Relaxed structures: MgVPBr

One point defect at a time was put into MgVPBr: V-on-Mg antisite; P vacancy. The perfect cell has 32 atoms. Its lattice was held, and the atoms relaxed.

A neutral V-on-Mg antisite in MgVPBr (P4/mmm), 32-atom cell, spin-polarized, relaxed in PBE (VASP):
{"group": "I-42m", "cell": {"a": 7.625, "c": 21.057}, "sites": [["Br", "4e", 0, 0, 0.1241], ["Br", "4e", 0, 0, 0.3785], ["Br", "8h", 0, 0.5, 0.1247], ["Mg", "2a", 0, 0, 0], ["Mg", "4c", 0, 0.5, 0], ["Mg", "4d", 0, 0.5, 0.25], ["Mg", "4e", 0, 0, 0.2501], ["P", "8i", 0.2428, 0.2428, 0.4973], ["P", "8i", 0.2498, 0.2498, 0.2492], ["V", "2b", 0, 0, 0.5], ["V", "8i", 0.2467, 0.2467, 0.6243], ["V", "8i", 0.249, 0.249, 0.3734]]}

A neutral P vacancy in MgVPBr (P4/mmm), 32-atom cell, spin-polarized, relaxed in PBE (VASP):
{"group": "I4mm", "cell": {"a": 7.625, "c": 21.057}, "sites": [["Br", "8c", 0.2406, 0.2406, 0.0021], ["Br", "8c", 0.2407, 0.2407, 0.2478], ["Mg", "8c", 0.2294, 0.2294, 0.625], ["Mg", "8c", 0.25, 0.25, 0.375], ["P", "2a", 0, 0, 0.3858], ["P", "2a", 0, 0, 0.625], ["P", "2a", 0, 0, 0.8643], ["P", "4b", 0, 0.5, 0.125], ["P", "4b", 0, 0.5, 0.375], ["V", "2a", 0, 0, 0.2733], ["V", "2a", 0, 0, 0.502], ["V", "2a", 0, 0, 0.7481], ["V", "2a", 0, 0, 0.9768], ["V", "4b", 0, 0.5, 0.2535], ["V", "4b", 0, 0.5, 0.4965]]}
